Relaxed point defects in La2MgGeO6 (R-3)

Each is one defect in a periodic cell, named by the atoms that it adds and removes. Nearby atoms may have rearranged, and its site needn't be the most stable one. Unless it was free, the lattice is the bulk crystal's, which may come from another functional.

Ge in place of one O atom (Ge8La14Mg7O41, charge -2), loosely relaxed in r2SCAN:
70
Lattice="2.7603 7.9683 -4.4447 8.2809 1.5937 4.4447 5.5206 -6.3747 -4.4447" pbc="T T T"
O 6.939 -0.573 -5.603
O 10.831 1.547 -5.626
O 9.864 -0.964 -5.469
La 8.4 1.349 -5.516
O 5.054 1.427 -5.5
Ge 7.09 3.736 -5.545
Mg 8.309 -1.63 -4.452
Mg 11.046 3.221 -4.467
Mg 5.304 3.08 -4.293
O 6.072 -4.613 -3.602
O 4.171 -2.584 -3.564
O 6.784 -2.063 -3.376
O 14.1 0.102 -3.363
O 12.327 2.122 -3.363
La 2.718 4.789 -3.359
La 13.791 4.818 -3.423
O 6.717 7.257 -3.37
La 8.344 -4.81 -3.342
O 9.586 -2.727 -3.333
La 5.47 -0.052 -3.347
La 11.055 0.022 -3.312
O 8.552 0.061 -3.265
O 3.776 2.607 -3.301
O 9.439 2.593 -3.322
O 14.973 2.638 -3.293
O 4.032 6.855 -3.275
La 8.263 4.797 -3.203
O 11.327 4.82 -3.233
O 6.641 2.01 -3.104
O 5.699 4.726 -3.094
Ge 5.709 -3.125 -2.365
Ge 11.048 -3.191 -2.226
Ge 2.717 1.557 -2.207
Ge 8.248 1.605 -2.193
Ge 13.765 1.617 -2.236
Ge 5.524 6.342 -2.203
Ge 11.026 6.375 -2.185
O 7.33 -3.612 -1.34
O 5.37 -1.415 -1.326
O 12.536 0.535 -1.304
O 12.538 -3.652 -1.15
O 10.689 -1.643 -1.185
O 1.6 0.445 -1.212
O 8.002 3.182 -1.164
O 10.669 7.953 -1.162
O 9.946 -4.243 -1.118
La 2.859 -1.658 -1.127
La 13.811 -1.56 -1.113
La 8.264 -1.539 -1.113
O 4.229 1.119 -1.123
O 9.762 1.106 -1.144
O 2.448 3.106 -1.142
La 5.519 3.188 -1.069
La 10.977 3.184 -1.11
O 9.833 5.366 -1.088
O 6.999 5.878 -1.107
La 8.267 7.97 -1.073
O 7.21 0.636 -0.966
O 12.368 5.923 -0.974
Mg 0.031 0.023 -0.002
Mg 5.55 0.014 -0.001
Mg 11.039 0.009 -0.041
Mg 8.264 4.779 0.034
O 6.822 -1.105 1.144
O 11.336 1.653 1.1
O 6.666 4.224 1.117
O 9.508 -0.615 1.188
O 5.83 1.632 1.169
La 8.293 1.55 1.159
O 9.491 3.651 1.168

Ge in place of one O atom (Ge8La14Mg7O41, charge +3, atomic moments summing to 0.8 μB), loosely relaxed in r2SCAN:
70
Lattice="2.7603 7.9683 -4.4447 8.2809 1.5937 4.4447 5.5206 -6.3747 -4.4447" pbc="T T T"
Mg 8.235 1.609 -8.821
Ge 6.998 3.668 -6.149
O 7.053 -0.537 -5.681
O 10.869 1.559 -5.673
O 5.203 1.498 -5.567
O 9.942 -0.939 -5.488
La 8.477 1.259 -5.466
Mg 8.337 -1.641 -4.465
Mg 10.979 3.148 -4.474
Mg 5.351 3.12 -4.332
O 6.629 -2.141 -3.622
La 13.454 4.595 -3.604
O 9.384 2.547 -3.474
La 5.449 0.122 -3.374
O 3.818 2.481 -3.41
O 14.873 2.546 -3.415
O 6.676 7.319 -3.435
La 8.393 -4.821 -3.303
O 9.553 -2.711 -3.284
O 8.53 0.008 -3.251
La 11.11 -0.011 -3.306
O 6.766 2.099 -3.314
La 2.706 4.745 -3.337
O 5.817 4.766 -3.285
O 4.015 6.823 -3.263
O 13.963 0.005 -3.234
O 12.255 2.109 -3.235
O 11.15 4.741 -3.184
La 8.348 4.816 -3.224
O 3.94 -2.941 -2.984
O 5.692 -4.797 -2.889
Ge 11.063 -3.191 -2.252
Ge 8.281 1.63 -2.252
Ge 5.575 6.34 -2.252
Ge 5.915 -2.858 -2.223
Ge 2.728 1.601 -2.171
Ge 13.784 1.587 -2.203
Ge 11.061 6.381 -2.202
O 5.339 -1.451 -1.279
O 2.518 3.226 -1.27
O 8.105 3.222 -1.263
O 7.238 -3.468 -1.198
O 10.829 -1.639 -1.175
La 13.822 -1.599 -1.213
O 9.794 1.08 -1.194
O 7.077 5.867 -1.212
O 12.593 5.879 -1.178
O 10.892 7.99 -1.218
O 9.871 -4.239 -1.134
O 12.542 -3.671 -1.15
La 8.416 -1.359 -1.097
O 7.151 0.726 -1.05
O 4.258 1.173 -1.129
La 5.574 3.207 -1.079
La 10.994 3.169 -1.093
La 8.347 7.925 -1.12
La 2.646 -1.478 -1.037
O 12.664 0.572 -0.987
O 9.909 5.468 -1.006
O 1.591 0.749 -0.898
Mg 5.546 0.044 -0.003
Mg 8.289 4.769 0.004
Mg 11.048 -0.016 0.05
O 9.421 -0.693 1.016
O 6.67 4.149 1.037
La 8.262 1.575 1.139
O 6.782 -1.072 1.2
O 5.78 1.615 1.201
O 9.486 3.631 1.204
O 11.222 1.537 1.33

Ge in place of one O atom (Ge8La14Mg7O41, charge +1, atomic moments summing to 0.7 μB), loosely relaxed in r2SCAN:
70
Lattice="2.7603 7.9683 -4.4447 8.2809 1.5937 4.4447 5.5206 -6.3747 -4.4447" pbc="T T T"
Mg 8.237 1.58 -8.803
O 8.428 2.951 -7.287
Ge 7.254 3.539 -5.819
O 10.924 1.582 -5.747
O 6.973 -0.553 -5.628
O 9.958 -0.945 -5.471
La 8.543 1.172 -5.491
Mg 11.019 3.198 -4.478
Mg 8.322 -1.673 -4.444
Mg 5.338 3.096 -4.37
O 6.684 -2.293 -3.582
La 5.446 0.071 -3.463
O 9.406 2.484 -3.489
La 13.638 4.76 -3.474
O 6.67 7.264 -3.511
O 3.801 2.493 -3.421
O 14.859 2.503 -3.435
La 2.672 4.711 -3.353
La 8.28 -4.782 -3.28
O 9.556 -2.754 -3.31
O 4.047 -2.713 -3.349
La 11.106 -0.028 -3.282
O 12.241 2.06 -3.308
O 5.863 4.705 -3.267
O 4.032 6.73 -3.301
O 8.481 -0.037 -3.207
O 13.955 -0.019 -3.23
O 6.698 2.045 -3.211
O 11.209 4.749 -3.156
La 8.391 4.786 -3.222
Ge 5.603 6.312 -2.293
Ge 11.04 -3.2 -2.225
Ge 5.71 -2.789 -2.19
Ge 2.719 1.613 -2.165
Ge 8.276 1.612 -2.235
Ge 13.749 1.598 -2.241
Ge 11.045 6.394 -2.198
O 5.426 -1.199 -1.418
O 2.489 3.251 -1.301
O 8.152 3.254 -1.3
O 7.243 -3.44 -1.226
O 10.806 -1.593 -1.248
O 9.813 1.08 -1.215
O 13.387 3.103 -1.173
O 7.078 5.868 -1.216
O 10.824 8.015 -1.24
O 12.55 -3.628 -1.111
La 2.724 -1.517 -1.103
La 13.782 -1.547 -1.135
La 8.356 -1.404 -1.077
O 12.604 0.618 -1.079
O 4.233 1.232 -1.094
La 5.583 3.191 -1.1
La 10.977 3.17 -1.128
O 12.535 5.938 -1.119
La 8.282 7.976 -1.097
O 9.91 -4.16 -1.038
O 9.887 5.473 -1.006
O 1.591 0.724 -0.9
O 7.215 0.808 -0.91
Mg 11.048 0.004 0.023
Mg 5.537 0.091 0.013
Mg 8.276 4.766 0.012
O 9.437 -0.679 1.038
O 6.664 4.093 1.016
O 6.783 -1.099 1.168
La 8.259 1.592 1.186
O 9.486 3.64 1.193
O 5.772 1.563 1.303
O 11.209 1.572 1.318

Ge in place of one O atom (Ge8La14Mg7O41, charge +5, atomic moments summing to 0.7 μB), loosely relaxed in r2SCAN:
70
Lattice="2.7603 7.9683 -4.4447 8.2809 1.5937 4.4447 5.5206 -6.3747 -4.4447" pbc="T T T"
O 7.062 -0.519 -5.676
O 9.837 4.278 -5.627
O 10.782 1.445 -5.489
O 5.245 1.461 -5.519
La 8.353 1.494 -5.53
Ge 6.522 4.578 -5.502
Mg 8.33 -1.573 -4.496
Mg 11.033 3.151 -4.445
Mg 16.463 3.225 -4.388
Mg 5.341 2.919 -4.267
O 6.047 4.797 -3.693
La 13.672 4.599 -3.514
O 6.704 -1.997 -3.357
La 5.486 0.049 -3.384
O 8.63 0.105 -3.433
La 8.386 -4.725 -3.325
La 11.077 0.013 -3.338
O 13.983 0.059 -3.327
O 6.835 2.105 -3.349
O 9.486 2.625 -3.278
O 14.928 2.561 -3.349
O 3.83 2.683 -3.271
La 2.667 4.845 -3.309
O 11.285 4.905 -3.335
O 4.062 6.925 -3.29
O 6.655 7.461 -3.317
O 5.756 -4.739 -3.203
O 9.551 -2.573 -3.226
O 12.292 2.155 -3.199
La 8.499 4.783 -3.135
O 3.967 -2.838 -2.916
Ge 5.831 -3.146 -2.372
Ge 8.286 1.553 -2.267
Ge 11.045 6.433 -2.279
Ge 11.041 -3.189 -2.245
Ge 13.788 1.56 -2.2
Ge 2.699 1.696 -2.227
Ge 5.561 6.425 -2.238
La 13.798 -1.663 -1.251
O 4.432 5.245 -1.325
O 7.066 5.776 -1.306
O 13.001 5.807 -1.313
O 9.851 -4.271 -1.174
O 12.49 -3.821 -1.232
O 7.04 0.489 -1.24
O 4.139 0.984 -1.187
O 9.732 0.951 -1.192
La 8.43 -1.51 -1.122
La 2.422 -1.074 -1.11
O 1.372 0.826 -1.096
O 2.472 3.14 -1.075
La 5.54 3.14 -1.051
O 8.022 3.053 -1.113
La 10.992 3.06 -1.094
O 10.025 5.356 -1.097
O 10.942 7.838 -1.05
La 8.322 7.954 -1.108
O 10.857 -1.729 -1.03
O 12.666 0.521 -1.024
O 5.078 -2.008 -0.945
Mg 5.483 -0.029 -0.007
Mg 8.278 4.78 -0.008
Mg 11.035 -0.026 0.051
La 8.191 1.646 1.027
O 5.71 1.713 1.014
O 9.42 -0.509 1.132
O 11.215 1.7 1.141
O 6.686 4.208 1.116
O 6.767 -0.97 1.233
O 9.504 3.76 1.165

Ge in place of one O atom (Ge8La14Mg7O41, charge -1, atomic moments summing to 0.7 μB), loosely relaxed in r2SCAN:
70
Lattice="2.7603 7.9683 -4.4447 8.2809 1.5937 4.4447 5.5206 -6.3747 -4.4447" pbc="T T T"
O 7.044 -0.546 -5.693
O 10.913 1.592 -5.708
O 5.108 1.447 -5.524
La 8.429 1.364 -5.536
Ge 7.099 3.792 -5.517
O 9.917 -0.866 -5.348
Mg 11.037 3.218 -4.482
Mg 5.545 -6.357 -4.427
Mg 8.31 -1.627 -4.443
Mg 5.295 3.082 -4.276
O 6.046 -4.635 -3.553
O 6.655 -2.112 -3.569
O 6.673 7.156 -3.495
La 8.367 -4.85 -3.382
La 5.466 -0.029 -3.373
O 3.706 2.55 -3.426
O 9.375 2.562 -3.45
O 14.909 2.64 -3.352
La 2.711 4.768 -3.373
La 13.721 4.787 -3.391
O 3.98 -2.664 -3.329
O 9.543 -2.726 -3.28
La 11.048 -0.007 -3.285
O 14.033 0.089 -3.334
O 12.249 2.099 -3.269
O 8.453 0.03 -3.227
La 8.267 4.84 -3.159
O 11.223 4.816 -3.236
O 3.975 6.837 -3.211
O 6.635 2.041 -3.107
O 5.571 4.659 -3.018
Ge 5.794 -3.117 -2.33
Ge 11.031 -3.196 -2.209
Ge 2.72 1.559 -2.218
Ge 8.252 1.622 -2.213
Ge 13.773 1.605 -2.223
Ge 5.526 6.332 -2.216
Ge 11.025 6.391 -2.187
O 7.386 -3.594 -1.407
O 5.571 -1.404 -1.373
O 12.575 -3.674 -1.198
La 2.859 -1.613 -1.192
O 10.765 -1.619 -1.206
O 4.278 1.099 -1.198
O 9.825 1.09 -1.247
O 2.549 3.134 -1.187
O 8.092 3.217 -1.205
O 7.055 5.878 -1.177
La 13.833 -1.601 -1.097
La 8.289 -1.485 -1.084
O 1.656 0.482 -1.12
O 12.649 0.523 -1.145
La 10.988 3.177 -1.13
O 12.49 5.907 -1.123
O 10.748 7.953 -1.144
O 9.985 -4.197 -1.002
La 5.529 3.191 -1.037
O 9.887 5.393 -1.021
La 8.291 7.993 -1.05
O 7.24 0.735 -0.894
Mg 5.558 0.006 -0.013
Mg 11.035 -0.001 -0.027
Mg 8.27 4.781 0.045
O 6.634 4.158 1.048
O 9.404 -0.601 1.081
O 11.269 1.622 1.13
O 6.752 -1.076 1.235
O 5.723 1.587 1.225
La 8.246 1.579 1.181
O 9.435 3.662 1.25

Ge in place of one La atom (Ge8La13Mg7O42, charge +1), loosely relaxed in r2SCAN:
70
Lattice="2.7603 7.9683 -4.4447 8.2809 1.5937 4.4447 5.5206 -6.3747 -4.4447" pbc="T T T"
Mg 8.283 1.592 -8.811
O 10.098 1.468 -5.554
O 7.477 3.233 -5.558
O 7.274 0.08 -5.548
Ge 8.281 1.596 -4.888
Mg 8.288 -1.516 -4.489
Mg 5.59 3.143 -4.488
Mg 10.975 3.149 -4.488
O 5.908 -4.596 -3.495
O 14.833 2.617 -3.497
O 4.12 6.745 -3.502
La 8.265 -4.733 -3.362
O 8.667 0.176 -3.411
O 6.891 1.959 -3.443
O 9.307 2.61 -3.438
La 13.765 4.732 -3.364
La 2.814 4.767 -3.359
O 9.57 -2.638 -3.306
O 6.659 -2.036 -3.328
La 5.47 -0.01 -3.334
La 11.079 -0.045 -3.337
O 12.239 1.992 -3.33
O 3.998 2.589 -3.287
O 5.96 4.813 -3.327
La 8.304 4.827 -3.342
O 11.296 4.8 -3.282
O 3.994 -2.793 -3.145
O 14.223 0.06 -3.13
O 6.641 7.498 -3.131
Ge 5.584 -3.271 -2.23
Ge 11.04 -3.203 -2.236
Ge 2.754 1.601 -2.236
Ge 8.285 1.591 -2.152
Ge 13.843 1.684 -2.23
Ge 5.424 6.36 -2.231
Ge 11.057 6.376 -2.238
O 13.361 3.197 -1.25
O 4.356 5.183 -1.251
O 9.842 -4.252 -1.156
O 12.508 -3.735 -1.177
O 7.13 -3.6 -1.238
O 7.095 0.536 -1.181
O 1.538 0.598 -1.197
O 9.793 1.112 -1.168
O 2.433 3.166 -1.163
O 7.953 3.155 -1.194
O 10.787 7.932 -1.201
O 10.792 -1.659 -1.145
La 13.803 -1.659 -1.121
La 2.708 -1.559 -1.123
La 8.325 -1.589 -1.091
O 4.194 1.049 -1.117
La 5.507 3.143 -1.083
La 11.025 3.227 -1.088
O 9.844 5.409 -1.133
O 12.561 5.872 -1.149
La 8.34 7.996 -1.121
O 5.149 -1.825 -1.025
O 12.813 0.597 -1.015
O 6.88 6.012 -1.013
Mg 5.488 -0.023 0.021
Mg 11.08 -0.02 0.018
Mg 8.283 4.818 0.018
O 6.812 -1.077 1.121
O 9.452 -0.593 1.09
O 11.334 1.637 1.143
O 5.824 1.664 1.103
O 9.598 3.683 1.076
O 6.722 4.195 1.133
La 8.285 1.592 1.152

Ge in place of one La atom (Ge8La13Mg7O42, charge -1), loosely relaxed in r2SCAN:
70
Lattice="2.7603 7.9683 -4.4447 8.2809 1.5937 4.4447 5.5206 -6.3747 -4.4447" pbc="T T T"
Mg 8.29 1.596 -8.815
O 6.883 -0.706 -5.625
O 5.163 1.49 -5.563
O 7.047 3.873 -5.618
O 9.779 4.294 -5.591
O 10.606 1.457 -5.493
Ge 8.673 1.559 -5.087
Mg 8.278 -1.575 -4.472
Mg 5.565 3.156 -4.458
Mg 11.061 3.205 -4.451
La 8.25 -4.76 -3.354
O 5.855 -4.596 -3.437
La 5.544 -0.008 -3.391
O 14.047 0.085 -3.397
O 8.604 0.169 -3.449
O 9.339 2.609 -3.446
O 14.877 2.593 -3.406
La 8.258 4.799 -3.406
O 4.128 6.818 -3.429
O 9.565 -2.662 -3.29
O 4.082 -2.626 -3.341
La 11.111 -0.026 -3.299
O 12.257 2.095 -3.286
O 3.892 2.687 -3.305
La 2.719 4.843 -3.301
O 5.886 4.847 -3.326
La 13.899 4.769 -3.271
O 11.391 4.856 -3.329
O 6.744 -2.088 -3.228
O 6.698 7.462 -3.225
O 6.693 2.105 -3.147
Ge 5.528 -3.185 -2.221
Ge 11.043 -3.204 -2.218
Ge 2.766 1.595 -2.225
Ge 8.248 1.596 -2.199
Ge 13.803 1.592 -2.233
Ge 5.491 6.356 -2.236
Ge 11.053 6.367 -2.223
O 9.855 -4.284 -1.194
O 12.525 -3.71 -1.154
O 1.6 0.514 -1.181
O 12.568 0.526 -1.212
O 4.259 1.082 -1.168
O 9.789 1.098 -1.233
O 4.325 5.261 -1.222
O 9.875 5.322 -1.163
O 12.527 5.859 -1.154
O 10.725 -1.704 -1.098
La 2.778 -1.631 -1.109
O 5.219 -1.642 -1.111
La 8.295 -1.632 -1.081
La 13.817 -1.568 -1.102
O 7.176 0.496 -1.127
O 2.456 3.066 -1.072
O 8.015 3.116 -1.127
La 5.518 3.174 -1.118
La 11.057 3.201 -1.076
O 6.951 5.872 -1.126
O 10.73 7.892 -1.138
La 8.309 7.953 -1.095
Mg 5.528 0.01 -0.001
Mg 11.033 0.003 -0.012
Mg 8.283 4.776 -0.016
O 6.806 -1.111 1.14
O 9.452 -0.524 1.146
O 5.861 1.68 1.096
O 11.366 1.704 1.071
La 8.289 1.61 1.159
O 9.547 3.704 1.167
O 6.701 4.221 1.158

Ge in place of one Mg atom (Ge8La14Mg6O42, charge +2), loosely relaxed in r2SCAN:
70
Lattice="2.7603 7.9683 -4.4447 8.2809 1.5937 4.4447 5.5206 -6.3747 -4.4447" pbc="T T T"
O 9.839 -1.035 -5.652
O 5.224 1.556 -5.652
O 6.983 -0.477 -5.584
O 10.718 1.507 -5.589
O 7.131 3.75 -5.593
O 9.771 4.258 -5.644
La 8.28 1.593 -5.512
Mg 8.275 -1.592 -4.457
Mg 5.525 3.19 -4.457
Mg 11.042 3.18 -4.457
Ge 2.76 7.967 -4.444
O 5.839 -4.835 -3.362
O 15.069 2.69 -3.361
O 3.94 6.92 -3.367
La 8.31 -4.759 -3.335
O 4.049 -2.717 -3.301
O 9.575 -2.665 -3.318
O 6.666 -2.192 -3.338
La 5.525 0.008 -3.33
La 11.034 -0.001 -3.328
O 8.595 0.059 -3.305
O 14.132 0.078 -3.294
O 6.8 2.09 -3.31
O 12.371 2.082 -3.347
O 3.951 2.602 -3.31
O 9.456 2.629 -3.302
La 2.766 4.743 -3.336
La 8.285 4.772 -3.328
O 11.324 4.839 -3.312
La 13.765 4.793 -3.336
O 5.814 4.886 -3.341
O 6.669 7.415 -3.293
Ge 5.517 -3.178 -2.213
Ge 11.03 -3.186 -2.229
Ge 2.768 1.6 -2.229
Ge 8.281 1.593 -2.222
Ge 13.794 1.585 -2.214
Ge 5.53 6.371 -2.214
Ge 11.044 6.363 -2.23
O 9.892 -4.231 -1.151
O 12.62 -3.734 -1.074
O 5.236 -1.653 -1.131
O 10.748 -1.701 -1.102
La 2.791 -1.609 -1.108
La 8.278 -1.59 -1.113
La 13.795 -1.557 -1.109
O 1.492 0.496 -1.082
O 7.106 0.555 -1.141
O 12.61 0.583 -1.132
O 4.19 1.101 -1.097
O 9.761 1.096 -1.133
O 2.428 3.107 -1.149
O 7.966 3.125 -1.137
La 5.527 3.185 -1.115
La 11.039 3.181 -1.116
O 9.894 5.377 -1.106
O 6.985 5.849 -1.126
O 12.511 5.902 -1.141
La 8.252 7.944 -1.109
O 10.72 8.02 -1.081
Mg 5.52 0.005 0.014
Mg 11.036 -0.004 0.014
Mg 8.286 4.777 0.014
O 9.43 -0.564 1.15
La 8.282 1.591 1.07
O 5.844 1.678 1.146
O 9.58 3.661 1.14
O 6.79 -1.074 1.2
O 11.339 1.63 1.208
O 6.722 4.219 1.209

Ge in place of one Mg atom (Ge8La14Mg6O42, charge +1, atomic moments summing to 0.9 μB), loosely relaxed in r2SCAN:
70
Lattice="2.7603 7.9683 -4.4447 8.2809 1.5937 4.4447 5.5206 -6.3747 -4.4447" pbc="T T T"
O 9.867 -1.049 -5.604
O 6.989 -0.478 -5.573
O 5.19 1.537 -5.601
O 10.713 1.516 -5.584
O 7.127 3.741 -5.584
O 9.769 4.294 -5.592
La 8.279 1.593 -5.515
Mg 8.277 -1.59 -4.449
Mg 5.527 3.187 -4.449
Mg 11.038 3.181 -4.449
Ge 2.76 7.968 -4.444
La 8.319 -4.766 -3.328
O 5.864 -4.739 -3.317
O 4.034 -2.709 -3.301
O 9.562 -2.685 -3.316
O 6.674 -2.153 -3.32
La 5.53 0 -3.329
La 11.036 0.002 -3.332
O 8.603 0.067 -3.309
O 14.133 0.06 -3.292
O 6.803 2.077 -3.315
O 12.332 2.071 -3.33
O 3.944 2.622 -3.307
O 9.447 2.63 -3.306
O 14.979 2.657 -3.314
La 2.758 4.738 -3.329
La 8.285 4.77 -3.328
O 11.352 4.837 -3.311
La 13.776 4.804 -3.327
O 5.849 4.857 -3.321
O 4.017 6.852 -3.329
O 6.686 7.422 -3.291
Ge 5.521 -3.174 -2.213
Ge 11.029 -3.179 -2.231
Ge 2.774 1.599 -2.231
Ge 8.28 1.593 -2.221
Ge 13.787 1.586 -2.212
Ge 5.533 6.364 -2.213
Ge 11.04 6.358 -2.23
O 9.874 -4.234 -1.153
O 2.43 3.125 -1.151
O 12.544 -3.668 -1.114
O 5.211 -1.654 -1.132
O 10.71 -1.672 -1.123
La 2.791 -1.619 -1.115
La 8.271 -1.584 -1.114
La 13.805 -1.555 -1.111
O 1.582 0.526 -1.13
O 7.113 0.555 -1.138
O 12.619 0.562 -1.136
O 4.23 1.116 -1.113
O 9.758 1.104 -1.129
O 7.957 3.119 -1.134
La 5.528 3.188 -1.114
La 11.028 3.179 -1.112
O 9.887 5.337 -1.123
O 6.999 5.871 -1.126
O 12.526 5.892 -1.143
O 10.698 7.923 -1.126
La 8.237 7.951 -1.116
Mg 5.522 0.003 0.006
Mg 11.036 -0.002 0.007
Mg 8.283 4.775 0.006
O 6.792 -1.108 1.15
O 9.435 -0.558 1.142
La 8.283 1.594 1.067
O 5.847 1.67 1.14
O 9.572 3.664 1.131
O 11.371 1.648 1.159
O 6.694 4.236 1.162
